Relaxed structures: Cc Cu2SiS3(010) on Fm-3m LiI(110)

2 cells of Cu2SiS3(010) on 3 of LiI(110), with [101] along [1-1-2]; the film is strained by +1.6% and −0.5% in the plane and −0.7% along its normal. The learned potential PET-MAD placed the film on the substrate, for up to three pairs of terminations. DFT then relaxed up to 6 Å on each side of the interface, with the rest of the substrate held and the rest of the film rigid, and the same atoms of each slab alone.

The interface (32 Cu, 27 I, 27 Li, 48 S and 16 Si atoms), relaxed in r2SCAN+rVV10:
150
Lattice="4.2215 5.9701 0 -8.443 5.9701 0 0 0 56" pbc="T T F"
I -4.214 2.985 7.604
I 0.007 2.985 7.604
I -4.214 8.955 7.604
Li 0.002 0.009 8.032
Li -4.22 5.979 8.032
Li 0.002 5.98 8.032
Li -2.101 2.995 9.528
Li -6.322 8.965 9.528
Li -2.101 8.965 9.528
I -6.33 5.973 9.813
I -2.108 5.973 9.813
I 2.113 5.973 9.813
Li 0.001 0.003 11.944
I -0.002 2.979 11.857
Li -4.221 5.973 11.944
Li 0.001 5.973 11.944
I -4.223 8.949 11.857
I -0.002 8.949 11.857
Li -2.111 2.985 13.942
Li 2.111 2.985 13.942
I -6.332 5.97 13.942
I -2.111 5.97 13.942
I 2.111 5.97 13.942
Li -2.111 8.955 13.942
Li 0 0 16.053
I -4.221 2.985 16.053
I 0 2.985 16.053
Li -4.221 5.97 16.053
Li 0 5.97 16.053
I -4.221 8.955 16.053
Li -2.111 2.985 18.164
Li 2.111 2.985 18.164
I -6.332 5.97 18.164
I -2.111 5.97 18.164
I 2.111 5.97 18.164
Li -2.111 8.955 18.164
Li -4.372 6.145 20.077
I -4.205 9.012 20.113
I -0.109 3.029 20.343
Li 0.313 5.889 20.297
I -0.088 8.834 20.401
Li 4.193 5.941 20.516
Li -2.143 2.532 22.166
I -6.189 6.15 22.186
Li -5.706 8.961 22.441
I 2.068 5.791 22.526
Li -1.317 9.572 22.922
I -3.591 8.764 24.244
I -3.122 3.885 24.345
Li -3.849 6.341 25.462
I -0.351 6.39 25.923
I -6.74 6.539 25.868
Li -1.373 3.703 26.598
Li -3.496 10.006 26.705
S 2.873 6.649 27.699
S -3.464 6.585 27.813
S -1.464 9.374 27.84
S 0.663 3.439 27.871
Si -1.452 7.255 28.034
Si 0.625 1.333 28.091
Cu -3.869 4.513 28.513
Cu 2.472 4.619 28.511
S -6.737 6.486 29.695
S -0.388 6.515 29.691
Cu -4.575 7.139 29.718
Cu 1.81 7.093 29.658
Cu -0.322 4.237 29.778
Cu -2.424 10.168 29.762
S -2.49 3.456 29.92
S -4.62 9.452 29.901
Cu 0.691 1.223 31.595
Si -3.415 4.317 31.61
Si 2.913 4.321 31.612
S -3.546 6.413 31.624
S 2.779 6.414 31.62
Cu -1.415 7.194 31.591
S 0.807 3.519 31.687
S -1.303 9.49 31.687
S -2.347 3.508 33.377
S -4.458 9.478 33.377
Si -0.26 4.319 33.471
S -6.708 6.41 33.464
S -0.376 6.41 33.464
Cu -4.566 7.17 33.507
Cu 1.766 7.17 33.507
Si -2.37 10.289 33.471
S 0.659 3.486 35.165
Cu -3.512 4.186 35.237
Cu 2.82 4.186 35.237
S -1.452 9.457 35.165
Cu 0.713 1.197 35.346
Cu -1.398 7.167 35.346
S -3.561 6.473 35.418
S 2.772 6.473 35.418
S -2.489 3.427 37.12
Cu -0.346 4.184 37.076
Si -4.482 7.306 37.111
Si 1.851 7.306 37.111
S -4.599 9.397 37.12
Cu -2.456 10.154 37.076
S -6.568 6.492 37.207
S -0.235 6.492 37.207
S -3.403 6.493 38.875
S 2.93 6.493 38.875
Si 0.796 1.334 38.969
S 0.68 3.425 38.962
Cu -3.511 4.185 39.005
Cu 2.821 4.185 39.005
Si -1.315 7.304 38.969
S -1.431 9.395 38.962
S -6.729 6.471 40.663
S -0.396 6.471 40.663
Cu -4.567 7.171 40.734
Cu 1.765 7.171 40.734
Cu -0.342 4.182 40.843
Cu -2.453 10.152 40.843
S -2.505 3.488 40.916
S -4.616 9.458 40.916
Cu 0.71 1.199 42.573
Si -3.426 4.322 42.608
Si 2.906 4.322 42.608
S -3.544 6.412 42.617
S 2.788 6.412 42.617
Cu -1.401 7.169 42.573
S 0.82 3.507 42.705
S -1.291 9.477 42.705
S -2.348 3.523 44.386
S -6.703 6.402 44.444
S -0.371 6.402 44.444
S -4.458 9.493 44.386
Si -0.244 4.306 44.483
Cu -4.559 7.181 44.541
Cu 1.773 7.181 44.541
Si -2.355 10.276 44.483
S 0.682 3.477 46.162
S -1.429 9.447 46.162
Cu -3.455 4.173 46.332
Cu 2.878 4.173 46.332
S -3.504 6.5 46.439
S 2.828 6.5 46.439
Cu -7.564 7.136 46.445
Cu -1.231 7.136 46.445
Cu -0.736 4.499 47.549
Cu -2.847 10.47 47.549
Si -4.952 7.458 47.599
Si 1.38 7.458 47.599
S -2.54 3.409 48.294
S -4.651 9.379 48.294
S -6.593 6.504 48.411
S -0.261 6.504 48.411

The strained slab of Cc Cu2SiS3(010) alone (32 Cu, 48 S and 16 Si atoms), relaxed in r2SCAN+rVV10:
96
Lattice="4.2215 5.9701 0 -8.443 5.9701 0 0 0 34.56" pbc="T T F"
S -3.436 6.524 6.921
S 2.882 6.492 6.903
S 0.597 3.41 7.036
S -1.486 9.401 7.028
Cu -3.891 4.505 7.741
Cu 2.421 4.478 7.737
Si 0.291 1.486 7.759
Si -1.79 7.479 7.755
S -6.667 6.487 8.877
S -0.312 6.509 8.879
Cu -4.412 7.16 8.876
Cu 1.964 7.176 8.863
Cu -0.315 4.199 8.985
Cu -2.435 10.14 8.976
S -2.497 3.491 9.167
S -4.62 9.45 9.166
Cu 0.719 1.191 10.777
Cu -1.391 7.159 10.774
S 0.807 3.519 10.941
Si -3.419 4.311 10.861
Si 2.912 4.31 10.86
S -3.544 6.408 10.881
S 2.787 6.407 10.883
S -1.303 9.489 10.942
S -2.357 3.505 12.626
S -4.468 9.475 12.626
Si -0.27 4.316 12.72
S -6.718 6.406 12.713
S -0.386 6.406 12.713
Si -2.38 10.286 12.72
Cu -4.576 7.167 12.756
Cu 1.756 7.167 12.756
S 0.649 3.483 14.414
S -1.462 9.453 14.414
Cu -3.522 4.183 14.485
Cu 2.81 4.183 14.485
Cu 0.703 1.193 14.594
Cu -1.408 7.164 14.594
S -3.571 6.47 14.667
S 2.762 6.47 14.667
Cu -0.356 4.181 16.324
Cu -2.466 10.151 16.324
S -2.499 3.424 16.368
Si -4.492 7.303 16.359
Si 1.841 7.303 16.359
S -4.609 9.394 16.368
S -6.578 6.489 16.456
S -0.245 6.489 16.456
S -3.413 6.49 18.123
S 2.92 6.49 18.123
Si 0.786 1.331 18.217
S 0.67 3.421 18.21
Si -1.325 7.301 18.217
S -1.441 9.392 18.21
Cu -3.521 4.182 18.253
Cu 2.812 4.182 18.253
S -6.739 6.468 19.911
S -0.406 6.468 19.911
Cu -4.577 7.168 19.982
Cu 1.755 7.168 19.982
Cu -0.352 4.178 20.092
Cu -2.463 10.149 20.092
S -2.515 3.485 20.164
S -4.626 9.455 20.164
Cu 0.7 1.196 21.821
Cu -1.411 7.166 21.821
Si -3.436 4.318 21.857
Si 2.896 4.318 21.857
S -3.554 6.409 21.866
S 2.778 6.409 21.866
S 0.81 3.504 21.953
S -1.301 9.474 21.953
S -2.358 3.52 23.634
S -4.468 9.49 23.634
Si -0.254 4.303 23.732
S -6.713 6.399 23.692
S -0.381 6.399 23.692
Si -2.365 10.273 23.732
Cu -4.569 7.178 23.789
Cu 1.763 7.178 23.789
S 0.672 3.473 25.411
S -1.439 9.444 25.411
Cu -3.465 4.169 25.581
Cu 2.868 4.169 25.581
S -3.514 6.497 25.688
S 2.818 6.497 25.688
Cu -7.574 7.133 25.693
Cu -1.241 7.133 25.693
Cu -0.746 4.496 26.797
Si -4.962 7.455 26.847
Si 1.37 7.455 26.847
Cu -2.857 10.466 26.797
S -2.55 3.406 27.542
S -4.661 9.376 27.542
S -6.603 6.501 27.66
S -0.271 6.501 27.66
